Relaxed structures from a DFT study of As on Al's site in Al7BN8 (Cm)

They can include metastable forms and reference structures, such as a clean host or a free molecule. Learned potentials proposed many of the starting structures, and made any amorphous part.

A periodic cell (Al41AsB6N48, charge -2), relaxed in r2SCAN:
96
Lattice="9.7657 0 0.0055 4.8829 -9.1373 0.0027 -0.0177 0 -10.5579" pbc="T T T"
Al 4.87 -3.037 -10.553
Al 4.995 -6.088 -10.494
N 12.888 -6.092 -10.549
Al 9.887 -3.055 -10.53
N 8.008 -3.045 -10.543
N 3.101 -0.001 -10.514
Al 9.716 -0.009 -10.479
N 10.313 -7.591 -9.693
Al 12.183 -7.573 -9.685
N 5.508 -1.538 -9.662
N 5.494 -7.634 -9.59
Al 7.39 -7.645 -9.561
Al 2.482 -4.603 -9.646
N 10.367 -4.608 -9.646
N 5.474 -4.524 -9.636
Al 7.355 -4.534 -9.633
Al 2.498 -1.504 -9.623
Al 7.385 -1.548 -9.642
N 10.393 -1.531 -9.639
As 4.632 -8.008 -7.853
Al 9.907 -7.592 -7.856
N 12.422 -7.274 -7.866
Al 9.8 -4.519 -7.863
Al 5.011 -1.504 -7.867
Al 9.792 -1.485 -7.863
N 7.985 -7.736 -7.772
N 3.008 -4.635 -7.818
Al 4.944 -4.562 -7.836
N 7.923 -4.441 -7.824
N 7.866 -1.761 -7.785
N 3.141 -1.436 -7.82
Al 12.307 -9.134 -7.082
B 12.12 -6.014 -7.068
N 10.457 -9.131 -6.997
Al 7.39 -6.095 -6.967
N 10.502 -6.004 -6.982
B 7.315 -3.063 -7.037
Al 2.483 -3.01 -6.986
N 5.698 -3.014 -7.015
N 10.406 -3.035 -7.003
N 5.646 -5.857 -6.888
N 1.089 -0.293 -6.887
B 2.545 -0.118 -6.936
N 12.743 -6.074 -5.39
N 7.87 -3.066 -5.382
Al 5.06 -9.131 -5.29
N 12.926 -9.136 -5.314
Al 4.887 -6.093 -5.314
Al 5.025 -3.06 -5.263
N 3.138 -3.035 -5.255
Al 9.769 -3.036 -5.282
N 3.082 -0.017 -5.325
Al 4.946 -0.001 -5.276
N 8.04 -6.101 -5.217
Al 9.894 -6.071 -5.233
N 5.517 -7.595 -4.351
Al 7.4 -7.594 -4.362
N 10.418 -7.629 -4.356
Al 12.295 -7.639 -4.403
Al 7.355 -4.614 -4.373
Al 2.511 -4.535 -4.373
Al 2.502 -1.552 -4.355
N 5.533 -1.509 -4.358
Al 7.41 -1.492 -4.4
N 5.48 -4.589 -4.309
N 10.394 -4.524 -4.339
N 10.383 -1.546 -4.321
Al 4.964 -7.634 -2.574
Al 9.848 -7.603 -2.59
Al 4.956 -4.56 -2.556
Al 9.84 -4.572 -2.58
Al 4.965 -1.54 -2.595
Al 9.844 -1.503 -2.558
N 12.812 -7.737 -2.539
N 7.928 -7.496 -2.501
N 7.922 -4.697 -2.513
N 3.041 -4.436 -2.515
N 3.046 -1.648 -2.504
N 7.927 -1.399 -2.536
N 5.694 -0.003 -1.755
N 5.53 -9.134 -1.669
Al 7.371 -9.136 -1.677
N 5.701 -6.1 -1.707
B 7.335 -6.096 -1.699
N 10.429 -6.088 -1.722
Al 12.273 -6.09 -1.717
B 2.463 -3.046 -1.71
N 5.549 -3.04 -1.708
Al 7.389 -3.044 -1.711
N 10.591 -3.046 -1.725
B 7.34 -0.007 -1.726
N 12.723 -9.134 -0.173
N 7.847 -6.092 -0.114
N 2.994 -3.049 -0.126
Al 9.739 -6.087 -0.013
Al 4.992 -0.007 0.004

A periodic cell (Al41AsB6N48, charge -1, atomic moments summing to 0.6 μB), relaxed in r2SCAN:
96
Lattice="9.7657 0 0.0055 4.8829 -9.1373 0.0027 -0.0177 0 -10.5579" pbc="T T T"
Al 5 -6.081 -10.508
N 8.017 -3.048 -10.539
Al 9.895 -3.046 -10.529
N 3.117 -0.003 -10.52
Al 4.99 -0.007 -10.546
Al 9.737 -0.011 -10.504
N 10.317 -7.583 -9.681
Al 12.183 -7.545 -9.689
N 5.506 -1.546 -9.654
N 5.512 -7.631 -9.585
Al 7.416 -7.649 -9.583
Al 2.483 -4.594 -9.646
N 10.367 -4.597 -9.637
N 5.482 -4.53 -9.635
Al 7.362 -4.534 -9.634
Al 7.381 -1.558 -9.642
Al 2.509 -1.499 -9.621
N 10.397 -1.514 -9.631
As 4.713 -7.976 -7.851
Al 9.911 -7.602 -7.852
N 12.481 -7.275 -7.865
Al 4.934 -4.597 -7.853
Al 9.803 -4.52 -7.854
Al 5.019 -1.522 -7.857
Al 9.808 -1.485 -7.857
N 7.995 -7.756 -7.773
N 3.012 -4.641 -7.812
N 7.908 -4.458 -7.804
N 7.882 -1.729 -7.789
N 3.136 -1.423 -7.804
Al 12.326 -9.105 -7.051
B 12.127 -6.021 -7.065
N 5.561 -6.073 -6.999
Al 7.389 -6.128 -6.984
N 10.514 -6.012 -6.987
N 5.705 -3.066 -7.008
B 7.326 -3.063 -7.015
Al 2.498 -3.013 -6.985
N 10.417 -3.022 -6.997
B 2.579 -0.067 -6.954
N 5.586 -0.001 -6.995
N 1.08 -0.175 -6.922
N 12.746 -6.074 -5.389
N 7.877 -3.059 -5.388
Al 5.066 -9.136 -5.264
N 12.94 -9.13 -5.288
Al 4.88 -6.108 -5.304
Al 5.023 -3.055 -5.258
N 3.143 -3.037 -5.253
Al 9.777 -3.035 -5.276
N 3.082 -0.011 -5.343
Al 4.95 -0.001 -5.27
N 8.02 -6.098 -5.24
Al 9.888 -6.073 -5.24
Al 7.409 -7.593 -4.358
N 10.412 -7.625 -4.354
Al 12.29 -7.634 -4.387
N 5.498 -4.605 -4.351
Al 7.378 -4.608 -4.368
Al 2.508 -4.535 -4.373
Al 2.523 -1.55 -4.354
N 5.537 -1.51 -4.355
Al 7.414 -1.49 -4.387
N 5.524 -7.593 -4.349
N 10.39 -4.528 -4.344
N 10.402 -1.543 -4.328
Al 4.967 -7.629 -2.574
Al 9.857 -7.601 -2.582
Al 4.966 -4.563 -2.576
Al 9.846 -4.569 -2.577
Al 4.976 -1.535 -2.586
Al 9.854 -1.503 -2.56
N 12.816 -7.738 -2.525
N 7.937 -7.492 -2.504
N 7.927 -4.698 -2.515
N 3.051 -4.433 -2.524
N 3.056 -1.645 -2.508
N 7.938 -1.395 -2.523
N 5.546 -9.128 -1.679
Al 7.388 -9.136 -1.683
N 10.595 -9.136 -1.741
B 12.233 -9.135 -1.716
N 5.71 -6.098 -1.713
B 7.344 -6.095 -1.705
N 10.434 -6.082 -1.718
Al 12.277 -6.082 -1.719
B 2.471 -3.043 -1.714
N 5.555 -3.047 -1.716
Al 7.396 -3.045 -1.706
N 10.6 -3.041 -1.725
N 12.741 -9.125 -0.131
N 7.855 -6.091 -0.111
N 2.995 -3.045 -0.124
Al 9.748 -6.078 -0.009
N 12.914 -6.079 0.004
Al 4.89 -3.042 0

A periodic cell (Al41AsB6N48, charge +1, atomic moments summing to 0.7 μB), relaxed in r2SCAN:
96
Lattice="9.7657 0 0.0055 4.8829 -9.1373 0.0027 -0.0177 0 -10.5579" pbc="T T T"
Al 5.007 -6.059 -10.551
N 12.902 -6.085 -10.533
N 8.02 -3.039 -10.533
Al 9.898 -3.038 -10.527
N 3.131 -0.004 -10.534
Al 5.007 -0.009 -10.542
Al 12.201 -7.564 -9.693
N 5.539 -7.615 -9.621
Al 7.454 -7.64 -9.637
N 10.34 -7.583 -9.642
Al 2.487 -4.591 -9.645
N 10.374 -4.586 -9.624
N 5.492 -4.539 -9.633
Al 7.374 -4.527 -9.645
N 5.5 -1.55 -9.638
Al 7.377 -1.553 -9.645
Al 2.506 -1.49 -9.634
N 10.387 -1.484 -9.619
As 4.868 -7.754 -7.884
Al 4.934 -4.592 -7.872
Al 9.82 -4.545 -7.851
Al 4.983 -1.529 -7.855
Al 9.824 -1.547 -7.856
N 7.954 -7.757 -7.789
Al 9.863 -7.622 -7.845
N 12.651 -7.378 -7.807
N 3.029 -4.676 -7.792
N 7.899 -4.463 -7.791
N 7.913 -1.665 -7.795
N 3.075 -1.398 -7.79
N 5.505 -6.211 -7.055
Al 7.403 -6.128 -6.99
N 10.56 -6.064 -6.996
B 12.174 -6.025 -6.987
N 5.705 -3.086 -7.007
B 7.331 -3.069 -6.983
Al 2.503 -3.03 -6.973
N 10.426 -3.039 -6.986
N 0.949 -0.053 -6.962
B 2.557 -0.021 -6.976
N 5.555 -0.007 -6.992
Al 7.384 -0.008 -6.99
N 12.744 -6.078 -5.399
N 7.87 -3.05 -5.399
N 3.024 -0.004 -5.385
N 12.923 -9.126 -5.271
Al 4.865 -6.113 -5.267
N 7.999 -6.097 -5.259
Al 5.013 -3.05 -5.252
N 3.139 -3.044 -5.25
Al 9.77 -3.048 -5.268
Al 4.911 -0.004 -5.266
Al 9.881 -6.086 -5.24
Al 0.146 -0.013 -5.219
N 5.512 -7.594 -4.356
Al 7.397 -7.589 -4.354
N 10.387 -7.634 -4.353
Al 12.263 -7.639 -4.368
N 5.503 -4.614 -4.381
Al 7.385 -4.602 -4.363
Al 2.494 -4.529 -4.36
Al 2.517 -1.557 -4.354
N 5.519 -1.506 -4.358
Al 7.396 -1.49 -4.37
N 10.379 -4.543 -4.347
N 10.397 -1.555 -4.342
Al 4.966 -7.626 -2.576
Al 9.856 -7.598 -2.571
Al 4.97 -4.556 -2.59
Al 9.849 -4.574 -2.569
Al 4.976 -1.535 -2.579
Al 9.857 -1.508 -2.564
N 12.815 -7.737 -2.522
N 7.937 -7.483 -2.512
N 7.929 -4.697 -2.518
N 3.054 -4.434 -2.522
N 3.056 -1.645 -2.513
N 7.939 -1.385 -2.52
N 5.558 -9.127 -1.699
Al 7.4 -9.134 -1.699
N 10.606 -9.136 -1.734
B 12.231 -9.132 -1.734
N 5.717 -6.094 -1.735
B 7.351 -6.089 -1.723
N 10.442 -6.085 -1.708
Al 12.281 -6.08 -1.708
N 5.559 -3.05 -1.719
B 2.47 -3.039 -1.718
Al 7.399 -3.041 -1.703
N 10.604 -3.041 -1.725
N 12.759 -9.123 -0.107
N 7.873 -6.082 -0.119
N 2.994 -3.042 -0.117
Al 9.769 -6.07 -0.002
Al 4.893 -3.041 -0.004
Al 9.766 -0.014 0.005

A periodic cell (Al41AsB6N48, charge +2), relaxed in r2SCAN:
96
Lattice="9.7657 0 0.0055 4.8829 -9.1373 0.0027 -0.0177 0 -10.5579" pbc="T T T"
As 4.993 -0.007 -10.55
Al 5.005 -6.083 -10.539
N 12.89 -6.093 -10.531
N 8.009 -3.05 -10.534
Al 9.89 -3.057 -10.535
N 3.177 -0.001 -10.536
N 10.367 -7.651 -9.669
N 5.487 -1.494 -9.666
N 5.486 -7.643 -9.638
Al 7.345 -7.606 -9.618
Al 12.321 -7.588 -9.639
Al 2.484 -4.612 -9.635
N 10.368 -4.616 -9.63
N 5.485 -4.525 -9.634
Al 7.367 -4.531 -9.632
Al 7.439 -1.558 -9.64
Al 2.466 -1.536 -9.622
N 10.372 -1.496 -9.635
Al 4.942 -4.584 -7.851
N 7.918 -7.739 -7.811
Al 4.952 -7.607 -7.845
Al 9.815 -7.628 -7.812
N 12.796 -7.499 -7.804
N 3.028 -4.708 -7.799
Al 9.826 -4.556 -7.848
N 7.912 -4.437 -7.796
N 7.913 -1.647 -7.806
Al 4.932 -1.514 -7.812
Al 9.835 -1.534 -7.843
N 3.036 -1.405 -7.814
N 5.538 -6.093 -6.996
Al 7.377 -6.082 -6.976
N 10.583 -6.102 -7.031
B 12.219 -6.093 -6.994
Al 2.495 -3.061 -6.979
B 7.336 -3.053 -6.995
N 5.701 -3.039 -7.032
N 10.422 -3.047 -6.993
N 0.823 -0.001 -7.017
B 2.439 -0.003 -6.988
N 5.536 -0.001 -6.998
Al 7.381 -0.004 -6.976
N 12.738 -6.099 -5.399
N 7.855 -3.045 -5.4
N 2.975 -0.002 -5.412
Al 4.873 -6.092 -5.279
N 8.024 -6.097 -5.258
Al 9.901 -6.091 -5.258
N 3.141 -3.046 -5.26
Al 5.017 -3.048 -5.26
Al 9.756 -3.049 -5.276
Al 0.125 -0.001 -5.256
Al 4.873 -0.004 -5.273
N 8.017 -0.002 -5.257
Al 12.264 -7.654 -4.366
N 5.488 -7.59 -4.353
Al 7.365 -7.58 -4.383
N 5.497 -4.595 -4.362
Al 7.378 -4.606 -4.372
Al 2.496 -4.539 -4.375
N 10.38 -4.546 -4.359
Al 2.481 -1.562 -4.386
N 10.37 -1.55 -4.351
Al 7.382 -1.488 -4.368
N 10.381 -7.649 -4.349
N 5.498 -1.492 -4.347
Al 4.966 -7.625 -2.577
Al 9.805 -7.56 -2.608
Al 4.957 -4.564 -2.591
Al 9.84 -4.578 -2.588
Al 4.92 -1.581 -2.606
Al 9.85 -1.515 -2.574
N 12.801 -7.767 -2.499
N 7.913 -7.489 -2.523
N 7.92 -4.698 -2.517
N 3.037 -4.445 -2.519
N 3.027 -1.655 -2.527
N 7.92 -1.376 -2.501
Al 2.502 -0.003 -1.756
N 5.708 -6.087 -1.735
B 7.327 -6.078 -1.731
N 10.427 -6.098 -1.713
Al 12.27 -6.094 -1.699
B 2.443 -3.065 -1.733
N 10.59 -3.052 -1.732
N 5.543 -3.044 -1.716
Al 7.386 -3.049 -1.701
N 0.679 -0.001 -1.704
N 5.657 0.001 -1.691
B 7.447 -0.004 -1.715
N 7.865 -6.098 -0.112
N 2.982 -3.046 -0.115
N 7.881 -0.004 -0.123
Al 9.746 -6.058 -0.023
Al 4.863 -3.082 -0.027
Al 0.016 -0.002 0

A periodic cell (Al41AsB6N48), relaxed in r2SCAN:
96
Lattice="9.7657 0 0.0055 4.8829 -9.1373 0.0027 -0.0177 0 -10.5579" pbc="T T T"
Al 4.987 -6.096 -10.528
N 12.872 -6.114 -10.523
N 7.99 -3.029 -10.527
Al 9.871 -3.046 -10.525
Al 9.716 -0.003 -10.466
N 3.047 -0.003 -10.412
N 7.915 -0.003 -10.246
Al 2.479 -4.61 -9.651
N 5.489 -7.608 -9.6
Al 7.333 -7.609 -9.575
N 10.322 -7.591 -9.555
N 10.363 -4.609 -9.647
N 5.48 -4.531 -9.65
Al 7.363 -4.534 -9.649
Al 7.381 -1.561 -9.553
Al 2.451 -1.535 -9.578
N 5.44 -1.548 -9.561
N 10.372 -1.533 -9.597
Al 12.264 -7.582 -9.549
Al 4.939 -4.588 -7.869
Al 9.823 -4.553 -7.866
N 7.901 -7.735 -7.755
Al 4.928 -7.595 -7.834
Al 9.8 -7.611 -7.777
N 3.028 -4.681 -7.811
N 7.912 -4.462 -7.808
Al 4.919 -1.529 -7.782
Al 9.811 -1.546 -7.831
N 3.02 -1.408 -7.757
N 12.779 -7.429 -7.724
N 7.895 -1.714 -7.728
N 5.528 -6.083 -6.982
Al 7.361 -6.08 -6.962
N 10.575 -6.06 -7.018
B 12.222 -6.081 -6.981
Al 2.479 -3.063 -6.964
N 5.693 -3.078 -7.022
B 7.339 -3.062 -6.984
N 10.41 -3.056 -6.978
N 0.801 -0.001 -7.008
B 2.435 -0.004 -6.973
N 5.538 -0.001 -7.002
Al 7.379 -0.003 -7.001
N 12.75 -6.062 -5.395
N 7.867 -3.082 -5.398
N 2.983 -0.003 -5.399
Al 4.881 -6.1 -5.262
Al 9.87 -6.037 -5.282
Al 4.988 -3.104 -5.286
Al 9.763 -3.041 -5.259
Al 0.126 -0.002 -5.25
Al 4.884 -0.003 -5.286
N 8.014 -0.003 -5.276
N 8.002 -6.079 -5.241
N 3.12 -3.063 -5.244
N 10.359 -7.581 -4.462
N 5.478 -1.561 -4.465
N 5.526 -7.597 -4.359
Al 7.395 -7.59 -4.365
Al 12.239 -7.622 -4.442
Al 2.512 -1.553 -4.368
Al 7.357 -1.521 -4.444
N 10.408 -1.543 -4.356
N 5.494 -4.608 -4.336
Al 7.373 -4.602 -4.341
Al 2.49 -4.541 -4.344
N 10.377 -4.532 -4.333
Al 9.855 -7.595 -2.671
Al 4.972 -1.548 -2.674
N 12.885 -7.725 -2.632
Al 5.011 -7.633 -2.579
Al 4.965 -4.552 -2.562
Al 9.847 -4.59 -2.56
Al 9.895 -1.51 -2.576
N 8.003 -1.42 -2.634
N 7.941 -7.512 -2.504
N 7.928 -4.69 -2.493
N 3.045 -4.454 -2.495
N 3.058 -1.632 -2.509
N 5.933 -0.002 -2.363
B 7.324 -0.005 -2.372
N 5.719 -6.086 -1.722
B 7.345 -6.077 -1.694
N 10.438 -6.13 -1.718
Al 12.282 -6.145 -1.705
B 2.462 -3.07 -1.697
N 10.602 -3.054 -1.719
N 5.555 -3.012 -1.72
Al 7.399 -3.001 -1.707
N 0.662 -0.002 -1.656
Al 2.509 -0.004 -1.661
N 7.871 -6.099 -0.11
N 2.988 -3.046 -0.112
As 9.868 -9.136 -0.002
Al 9.759 -6.098 -0.008
Al 4.876 -3.043 -0.011

A periodic cell (Al41AsB6N48, charge -2), relaxed in r2SCAN:
96
Lattice="9.7657 0 0.0055 4.8829 -9.1373 0.0027 -0.0177 0 -10.5579" pbc="T T T"
Al 4.867 -9.112 -10.459
Al 5.011 -6.094 -10.53
Al 9.779 -6.091 -10.531
N 12.911 -6.109 -10.538
N 7.987 -3.005 -10.54
Al 9.86 -3.011 -10.537
N 2.94 -0.037 -10.445
N 12.85 -9.102 -10.194
Al 2.472 -4.618 -9.674
N 5.49 -4.523 -9.672
Al 7.369 -4.518 -9.664
N 10.365 -4.526 -9.661
N 5.549 -7.586 -9.603
Al 7.416 -7.617 -9.595
Al 2.437 -1.553 -9.599
N 5.475 -1.599 -9.577
Al 7.37 -1.521 -9.569
N 10.364 -1.523 -9.595
Al 12.192 -7.555 -9.54
N 10.41 -7.293 -9.411
Al 4.935 -7.582 -7.86
Al 4.946 -4.568 -7.894
Al 9.847 -4.569 -7.881
Al 9.838 -7.577 -7.787
N 3.034 -4.674 -7.827
N 7.921 -4.466 -7.816
Al 4.929 -1.49 -7.828
Al 9.801 -1.543 -7.843
N 3.023 -1.405 -7.775
N 7.912 -7.743 -7.738
N 12.804 -7.421 -7.697
N 7.892 -1.71 -7.725
N 5.681 -9.132 -7.019
B 7.327 -9.126 -6.99
N 10.422 -9.127 -6.975
Al 12.26 -9.127 -7.003
N 5.536 -6.069 -6.996
Al 7.371 -6.084 -6.974
B 12.219 -6.089 -6.96
Al 2.479 -3.063 -6.992
N 5.69 -3.057 -7.025
N 10.407 -3.05 -6.986
B 7.33 -3.046 -6.987
N 10.594 -6.024 -6.936
N 12.762 -6.069 -5.38
N 7.851 -3.075 -5.393
N 2.984 -0.015 -5.402
Al 4.887 -6.106 -5.281
N 3.113 -3.082 -5.274
Al 4.981 -3.091 -5.283
Al 9.749 -3.042 -5.273
Al 0.115 0 -5.269
Al 4.884 -0.011 -5.265
N 8 -0.008 -5.268
N 7.999 -6.082 -5.241
Al 9.866 -6.037 -5.248
N 5.54 -7.602 -4.377
Al 7.413 -7.607 -4.367
N 10.352 -7.581 -4.429
Al 12.232 -7.625 -4.43
N 5.494 -4.618 -4.361
Al 2.487 -4.547 -4.352
Al 2.498 -1.577 -4.404
N 5.435 -1.565 -4.407
Al 7.316 -1.515 -4.417
N 10.395 -1.542 -4.393
Al 7.367 -4.607 -4.346
N 10.372 -4.518 -4.325
N 12.922 -7.719 -2.64
Al 5.036 -7.636 -2.591
Al 9.876 -7.614 -2.609
Al 4.964 -4.581 -2.588
Al 9.854 -4.599 -2.552
N 2.952 -1.716 -2.572
Al 9.912 -1.521 -2.601
N 8.033 -1.436 -2.639
N 7.956 -7.569 -2.518
N 7.944 -4.709 -2.507
N 3.048 -4.481 -2.522
Al 4.914 -1.539 -2.522
N 6.008 -0.009 -2.399
B 7.384 -0.003 -2.38
N 5.589 -3.091 -1.764
Al 12.298 -6.152 -1.699
N 5.74 -6.101 -1.736
B 7.354 -6.066 -1.677
N 10.457 -6.119 -1.715
B 2.441 -3.057 -1.735
N 10.581 -3.06 -1.732
Al 7.411 -3.016 -1.722
Al 2.487 -0.067 -1.678
N 0.641 -0.011 -1.68
As 4.848 -0.285 -0.315
N 7.889 -6.076 -0.136
N 2.974 -3.062 -0.137
Al 4.868 -3.005 -0.063

A periodic cell (Al41AsB6N48, charge -4), relaxed in r2SCAN:
96
Lattice="9.7657 0 0.0055 4.8829 -9.1373 0.0027 -0.0177 0 -10.5579" pbc="T T T"
N 7.788 -9.132 -10.47
Al 4.988 -6.091 -10.532
N 12.893 -6.101 -10.517
N 8.013 -3.026 -10.52
Al 9.873 -3.033 -10.529
Al 2.474 -4.61 -9.659
Al 7.358 -4.517 -9.656
N 5.484 -7.613 -9.612
Al 7.373 -7.612 -9.617
Al 12.199 -7.605 -9.627
N 5.483 -4.566 -9.649
N 10.365 -4.558 -9.646
Al 2.491 -1.514 -9.618
Al 7.32 -1.521 -9.63
N 10.368 -1.51 -9.608
N 10.432 -7.356 -9.424
N 5.553 -1.765 -9.425
Al 4.925 -7.592 -7.852
Al 4.945 -4.554 -7.88
Al 9.829 -4.572 -7.876
Al 9.825 -7.61 -7.804
N 3.023 -4.691 -7.803
N 7.908 -4.439 -7.801
Al 4.943 -1.516 -7.805
Al 9.808 -1.534 -7.849
N 7.889 -7.727 -7.748
N 12.797 -7.492 -7.738
N 7.915 -1.636 -7.74
N 3.007 -1.4 -7.75
N 5.67 -9.13 -7.007
B 7.309 -9.133 -6.976
N 5.507 -6.072 -6.989
Al 7.348 -6.064 -6.986
Al 2.466 -3.064 -6.989
N 10.391 -3.053 -6.986
N 10.4 -9.131 -6.938
Al 12.237 -9.133 -6.933
B 12.188 -6.11 -6.947
N 10.573 -6.048 -6.944
N 5.69 -3.077 -6.947
B 7.306 -3.018 -6.949
N 7.839 -9.133 -5.387
N 12.707 -6.115 -5.354
N 7.826 -3.013 -5.358
Al 4.833 -6.103 -5.27
N 7.983 -6.028 -5.275
N 3.101 -3.098 -5.278
Al 9.716 -3.023 -5.267
Al 4.966 -9.131 -5.246
Al 9.729 -9.132 -5.239
N 12.854 -9.132 -5.195
Al 9.85 -6.04 -5.238
Al 4.968 -3.085 -5.24
N 5.516 -7.585 -4.413
N 10.267 -7.579 -4.384
Al 7.378 -7.538 -4.4
Al 2.493 -1.588 -4.404
N 5.386 -1.546 -4.385
N 10.397 -1.54 -4.41
Al 2.467 -4.559 -4.347
N 5.47 -4.618 -4.336
Al 7.349 -4.568 -4.344
N 10.354 -4.507 -4.334
Al 12.154 -7.705 -4.226
Al 7.274 -1.423 -4.23
Al 5.115 -7.586 -2.596
N 7.787 -7.335 -2.586
Al 9.828 -4.598 -2.554
Al 4.947 -4.526 -2.555
N 2.901 -1.791 -2.591
Al 9.998 -1.539 -2.593
N 11.12 -9.13 -2.472
Al 9.789 -7.684 -2.518
N 13.027 -7.647 -2.529
N 7.922 -4.655 -2.517
N 3.042 -4.47 -2.519
N 8.146 -1.483 -2.532
Al 4.905 -1.441 -2.52
B 12.438 -9.129 -1.933
Al 7.495 -9.132 -1.755
B 7.317 -6.06 -1.764
B 2.432 -3.07 -1.771
N 5.611 -9.131 -1.737
N 10.46 -6.099 -1.735
Al 12.304 -6.123 -1.691
N 5.711 -6.032 -1.716
N 10.596 -3.091 -1.714
N 5.578 -3.023 -1.738
Al 7.421 -3.002 -1.694
As 9.669 -9.131 -0.66
N 12.815 -9.132 -0.073
N 7.881 -6.073 -0.11
N 2.999 -3.054 -0.108
Al 4.936 -9.131 -0.004
Al 9.787 -6.149 0.004
Al 4.904 -2.971 0.002

A periodic cell (Al41AsB6N48, charge -3, atomic moments summing to 0.6 μB), relaxed in r2SCAN:
96
Lattice="9.7657 0 0.0055 4.8829 -9.1373 0.0027 -0.0177 0 -10.5579" pbc="T T T"
Al 4.902 -9.121 -10.467
Al 5.007 -6.09 -10.533
Al 9.782 -6.122 -10.535
N 12.907 -6.114 -10.531
N 7.997 -3.005 -10.538
Al 9.867 -3.023 -10.533
N 2.921 -0.022 -10.44
N 12.887 -9.109 -10.18
Al 2.477 -4.615 -9.678
N 5.492 -4.527 -9.668
Al 7.372 -4.521 -9.675
N 10.368 -4.544 -9.655
N 5.545 -7.579 -9.599
Al 7.408 -7.611 -9.6
Al 2.469 -1.547 -9.604
Al 7.351 -1.519 -9.573
N 10.387 -1.537 -9.595
Al 12.205 -7.57 -9.538
N 5.495 -1.626 -9.538
N 10.422 -7.324 -9.407
Al 4.93 -7.583 -7.861
Al 4.947 -4.562 -7.894
Al 9.843 -4.577 -7.878
Al 9.802 -1.546 -7.851
Al 9.833 -7.591 -7.787
N 3.032 -4.678 -7.825
N 7.919 -4.463 -7.82
Al 4.933 -1.492 -7.831
N 3.021 -1.405 -7.759
N 7.906 -7.74 -7.734
N 12.801 -7.427 -7.687
N 7.896 -1.707 -7.717
N 5.674 -9.133 -7.021
B 7.321 -9.128 -6.986
N 10.416 -9.129 -6.958
Al 12.254 -9.132 -6.991
N 5.527 -6.066 -6.995
Al 7.364 -6.076 -6.984
B 12.211 -6.101 -6.951
Al 2.475 -3.066 -6.996
N 5.688 -3.062 -7.006
N 10.403 -3.057 -6.988
B 7.326 -3.038 -6.981
N 10.584 -6.038 -6.928
N 12.742 -6.081 -5.37
N 7.843 -3.065 -5.389
N 2.974 -0.007 -5.392
Al 4.869 -6.104 -5.28
N 7.994 -6.062 -5.26
N 3.109 -3.095 -5.281
Al 4.975 -3.092 -5.275
Al 9.74 -3.045 -5.274
Al 0.103 -0.001 -5.271
Al 4.871 -0.006 -5.254
N 7.987 -0.005 -5.255
Al 9.859 -6.051 -5.229
N 5.529 -7.599 -4.4
Al 7.394 -7.573 -4.385
N 10.315 -7.595 -4.38
Al 12.204 -7.638 -4.39
N 5.485 -4.619 -4.356
Al 2.491 -1.59 -4.415
N 5.421 -1.561 -4.406
Al 7.31 -1.508 -4.389
N 10.396 -1.545 -4.412
Al 2.479 -4.552 -4.346
Al 7.361 -4.596 -4.345
N 10.366 -4.52 -4.326
N 12.971 -7.718 -2.635
Al 5.081 -7.628 -2.594
Al 4.955 -4.564 -2.577
Al 9.84 -4.616 -2.55
N 2.905 -1.776 -2.595
N 8.097 -1.452 -2.64
Al 9.972 -1.535 -2.6
Al 9.823 -7.693 -2.506
N 7.85 -7.425 -2.547
N 7.934 -4.68 -2.519
N 3.045 -4.495 -2.523
Al 4.895 -1.503 -2.528
N 6.114 -0.034 -2.413
B 7.475 -0.016 -2.38
B 2.434 -3.072 -1.758
N 5.584 -3.064 -1.763
Al 12.301 -6.168 -1.699
N 5.717 -6.077 -1.732
B 7.342 -6.091 -1.731
N 10.46 -6.128 -1.719
N 10.582 -3.088 -1.724
Al 7.416 -3 -1.722
N 0.68 -0.012 -1.69
Al 2.561 -0.041 -1.707
As 4.791 -0.127 -0.508
N 7.892 -6.078 -0.133
N 2.993 -3.061 -0.136
Al 4.891 -2.981 -0.044
